Relaxed structures: P-3m1 PdTe2(0001) on P42/mnm SnO2(110)

8 cells of PdTe2(0001) on 5 of SnO2(110), with [1-100] along [1-10]; the film is strained by −1.2% and −4.3% in the plane and +3.9% along its normal. The learned potential PET-MAD placed the film on the substrate, for up to three pairs of terminations. DFT then relaxed up to 6 Å on each side of the interface, with the rest of the substrate held and the rest of the film rigid, and the same atoms of each slab alone.

The interface (120 O, 24 Pd, 60 Sn and 48 Te atoms), relaxed in r2SCAN+rVV10:
252
Lattice="0 6.7203 0 -16.0241 0 0 0 0 50.4" pbc="T T F"
O -12.82 0 7.676
O -9.616 0 7.676
O -6.411 0 7.676
O -3.206 0 7.676
O -0.001 0 7.676
O -14.422 2.111 8.849
O -11.217 2.111 8.849
O -8.012 2.111 8.849
O -4.807 2.111 8.849
O -1.602 2.111 8.849
O -14.422 4.6 8.847
O -11.218 4.6 8.847
O -8.013 4.6 8.847
O -4.808 4.6 8.847
O -1.603 4.6 8.847
Sn -14.422 6.716 8.841
Sn -11.217 6.716 8.841
Sn -8.012 6.716 8.841
Sn -4.808 6.716 8.841
Sn -1.603 6.716 8.841
Sn -12.82 3.356 9.112
Sn -9.616 3.356 9.112
Sn -6.411 3.356 9.112
Sn -3.206 3.356 9.112
Sn -0.001 3.356 9.112
O -12.818 6.716 10.289
O -9.613 6.716 10.289
O -6.408 6.716 10.289
O -3.203 6.716 10.289
O 0.001 6.716 10.289
O -12.82 3.359 11.105
O -9.615 3.359 11.105
O -6.41 3.359 11.105
O -3.205 3.359 11.105
O -0.001 3.359 11.105
Sn -12.819 6.718 12.335
Sn -9.615 6.718 12.335
Sn -6.41 6.718 12.335
Sn -3.205 6.718 12.335
Sn 0 6.718 12.335
O -14.422 1.313 12.382
O -11.217 1.313 12.382
O -8.012 1.313 12.382
O -4.807 1.313 12.382
O -1.602 1.313 12.382
Sn -14.422 3.358 12.425
Sn -11.217 3.358 12.425
Sn -8.012 3.358 12.425
Sn -4.808 3.358 12.425
Sn -1.603 3.358 12.425
O -14.422 5.403 12.383
O -11.217 5.403 12.383
O -8.012 5.403 12.383
O -4.807 5.403 12.383
O -1.603 5.403 12.383
O -12.819 3.36 13.681
O -9.614 3.36 13.681
O -6.41 3.36 13.681
O -3.205 3.36 13.681
O 0 3.36 13.681
O -12.819 0 14.429
O -9.614 0 14.429
O -6.41 0 14.429
O -3.205 0 14.429
O 0 0 14.429
Sn -14.422 0 15.735
Sn -11.217 0 15.735
Sn -8.012 0 15.735
Sn -4.807 0 15.735
Sn -1.602 0 15.735
O -14.422 2.054 15.735
O -11.217 2.054 15.735
O -8.012 2.054 15.735
O -4.807 2.054 15.735
O -1.602 2.054 15.735
Sn -12.819 3.36 15.735
Sn -9.614 3.36 15.735
Sn -6.41 3.36 15.735
Sn -3.205 3.36 15.735
Sn 0 3.36 15.735
O -14.422 4.666 15.735
O -11.217 4.666 15.735
O -8.012 4.666 15.735
O -4.807 4.666 15.735
O -1.602 4.666 15.735
O -12.819 0 17.041
O -9.614 0 17.041
O -6.41 0 17.041
O -3.205 0 17.041
O 0 0 17.041
O -12.819 3.36 17.789
O -9.614 3.36 17.789
O -6.41 3.36 17.789
O -3.205 3.36 17.789
O 0 3.36 17.789
Sn -12.819 0 19.096
Sn -9.614 0 19.096
Sn -6.41 0 19.096
Sn -3.205 0 19.096
Sn 0 0 19.096
O -14.422 1.306 19.096
O -11.217 1.306 19.096
O -8.012 1.306 19.096
O -4.807 1.306 19.096
O -1.602 1.306 19.096
Sn -14.422 3.36 19.096
Sn -11.217 3.36 19.096
Sn -8.012 3.36 19.096
Sn -4.807 3.36 19.096
Sn -1.602 3.36 19.096
O -14.422 5.414 19.096
O -11.217 5.414 19.096
O -8.012 5.414 19.096
O -4.807 5.414 19.096
O -1.602 5.414 19.096
O -12.819 3.36 20.402
O -9.614 3.36 20.402
O -6.41 3.36 20.402
O -3.205 3.36 20.402
O 0 3.36 20.402
O -12.819 0 21.15
O -9.614 0 21.15
O -6.41 0 21.15
O -3.205 0 21.15
O 0 0 21.15
Sn -12.82 3.363 22.446
Sn -9.608 3.36 22.449
Sn -0.007 3.36 22.449
O -14.425 4.663 22.442
O -11.214 4.663 22.443
O -8.01 4.668 22.437
O -4.807 4.67 22.431
O -1.604 4.668 22.436
Sn -14.436 6.714 22.42
Sn -11.203 6.715 22.421
Sn -4.807 6.715 22.448
O -14.421 2.048 22.481
O -11.218 2.048 22.481
O -8.012 2.045 22.47
O -4.807 2.044 22.463
O -1.603 2.044 22.469
Sn -6.405 3.361 22.458
Sn -3.209 3.361 22.459
Sn -8.008 6.715 22.459
Sn -1.606 6.714 22.459
O -12.82 6.669 23.7
O -16.015 6.686 23.782
O -9.623 6.686 23.784
O -6.408 6.693 23.785
O -3.206 6.693 23.785
O -12.821 3.427 24.505
O -9.592 3.414 24.496
O -6.394 3.405 24.498
O -3.219 3.405 24.499
O -0.023 3.414 24.495
Sn -12.819 0.01 25.675
Sn -16.008 0.023 25.834
Sn -9.631 0.024 25.837
Sn -6.415 0.017 25.828
Sn -3.199 0.017 25.828
O -14.381 1.308 25.762
O -11.259 1.309 25.758
O -8.029 1.297 25.83
O -1.585 1.296 25.833
Sn -14.445 3.372 25.798
Sn -11.196 3.372 25.797
Sn -7.985 3.368 25.845
Sn -1.628 3.368 25.849
O -4.807 1.289 25.862
Sn -4.806 3.365 25.886
O -14.383 5.444 25.956
O -11.257 5.442 25.952
O -8.027 5.45 25.978
O -4.807 5.455 25.986
O -1.586 5.451 25.98
O -16.005 3.3 27.091
O -12.819 3.28 27.095
O -9.633 3.301 27.091
O -6.422 3.308 27.115
O -3.193 3.308 27.116
Te -15.016 0.461 28.913
Te -10.641 0.456 28.9
Te -6.727 0.47 29.01
Te -2.906 0.471 29.011
Te -12.832 3.928 29.116
Te -8.741 3.959 29.189
Te -0.897 3.964 29.196
Te -4.817 4.021 29.271
Pd -12.832 1.625 30.357
Pd -8.778 1.634 30.44
Pd -0.86 1.637 30.445
Pd -4.818 1.653 30.485
Pd -14.905 5.008 30.506
Pd -10.757 5.005 30.497
Pd -6.783 5.067 30.664
Pd -2.853 5.069 30.668
Te -12.829 6.106 31.813
Te -14.834 2.725 31.858
Te -10.831 2.722 31.851
Te -6.828 2.755 31.904
Te -2.812 2.757 31.907
Te -8.82 6.145 31.995
Te -0.818 6.148 32.002
Te -4.818 6.196 32.112
Te -14.833 0.496 34.426
Te -10.827 0.496 34.426
Te -6.821 0.496 34.426
Te -2.815 0.496 34.426
Te -12.83 3.856 34.426
Te -8.824 3.856 34.426
Te -4.818 3.856 34.426
Te -0.812 3.856 34.426
Pd -12.83 1.593 35.862
Pd -8.824 1.593 35.862
Pd -4.818 1.593 35.862
Pd -0.812 1.593 35.862
Pd -14.833 4.953 35.862
Pd -10.827 4.953 35.862
Pd -6.821 4.953 35.862
Pd -2.815 4.953 35.862
Te -14.834 2.69 37.3
Te -10.828 2.69 37.3
Te -6.822 2.69 37.3
Te -2.815 2.69 37.3
Te -12.831 6.051 37.3
Te -8.825 6.051 37.3
Te -4.818 6.051 37.3
Te -0.812 6.051 37.3
Te -14.835 0.406 39.817
Te -10.829 0.406 39.817
Te -6.823 0.406 39.817
Te -2.817 0.406 39.817
Te -12.832 3.766 39.817
Te -8.826 3.766 39.817
Te -4.82 3.766 39.817
Te -0.814 3.766 39.817
Pd -12.832 1.497 41.229
Pd -8.826 1.497 41.229
Pd -4.82 1.497 41.229
Pd -0.814 1.497 41.229
Pd -14.835 4.857 41.229
Pd -10.829 4.857 41.229
Pd -6.823 4.857 41.229
Pd -2.817 4.857 41.229
Te -14.835 2.588 42.671
Te -10.829 2.588 42.671
Te -6.823 2.588 42.671
Te -2.817 2.588 42.671
Te -12.832 5.948 42.671
Te -8.826 5.948 42.671
Te -4.82 5.948 42.671
Te -0.814 5.948 42.671

The strained slab of P-3m1 PdTe2(0001) alone (24 Pd and 48 Te atoms), relaxed in r2SCAN+rVV10:
72
Lattice="0 6.7203 0 -16.0241 0 0 0 0 26.88" pbc="T T F"
Te -14.832 0.559 6.632
Te -10.825 0.558 6.633
Te -6.818 0.559 6.634
Te -2.813 0.559 6.633
Te -12.828 3.919 6.633
Te -8.821 3.918 6.633
Te -4.815 3.919 6.633
Te -0.81 3.92 6.633
Pd -12.83 1.649 8.075
Pd -8.824 1.65 8.076
Pd -4.817 1.65 8.076
Pd -0.812 1.651 8.076
Pd -14.832 5.011 8.076
Pd -10.826 5.01 8.075
Pd -6.819 5.01 8.076
Pd -2.815 5.01 8.077
Te -14.834 2.741 9.488
Te -10.829 2.741 9.488
Te -6.822 2.741 9.489
Te -2.816 2.741 9.488
Te -12.83 6.101 9.486
Te -8.825 6.1 9.488
Te -4.82 6.101 9.489
Te -0.813 6.101 9.489
Te -14.831 0.464 12.004
Te -10.825 0.464 12.004
Te -6.819 0.464 12.004
Te -2.813 0.464 12.004
Te -12.828 3.824 12.004
Te -8.822 3.824 12.004
Te -4.816 3.824 12.004
Te -0.81 3.824 12.004
Pd -12.828 1.562 13.44
Pd -8.822 1.562 13.44
Pd -4.816 1.562 13.44
Pd -0.81 1.562 13.44
Pd -14.831 4.922 13.44
Pd -10.825 4.922 13.44
Pd -6.819 4.922 13.44
Pd -2.813 4.922 13.44
Te -14.831 2.659 14.877
Te -10.825 2.659 14.877
Te -6.819 2.659 14.877
Te -2.813 2.659 14.877
Te -12.828 6.019 14.877
Te -8.822 6.019 14.877
Te -4.816 6.019 14.877
Te -0.81 6.019 14.877
Te -14.833 0.374 17.394
Te -10.827 0.374 17.394
Te -6.821 0.374 17.394
Te -2.815 0.374 17.394
Te -12.83 3.735 17.394
Te -8.824 3.735 17.394
Te -4.818 3.735 17.394
Te -0.812 3.735 17.394
Pd -12.83 1.465 18.806
Pd -8.824 1.465 18.806
Pd -4.818 1.465 18.806
Pd -0.812 1.465 18.806
Pd -14.833 4.825 18.806
Pd -10.827 4.825 18.806
Pd -6.821 4.825 18.806
Pd -2.815 4.825 18.806
Te -14.833 2.557 20.248
Te -10.827 2.557 20.248
Te -6.821 2.557 20.248
Te -2.815 2.557 20.248
Te -12.83 5.917 20.248
Te -8.824 5.917 20.248
Te -4.818 5.917 20.248
Te -0.812 5.917 20.248
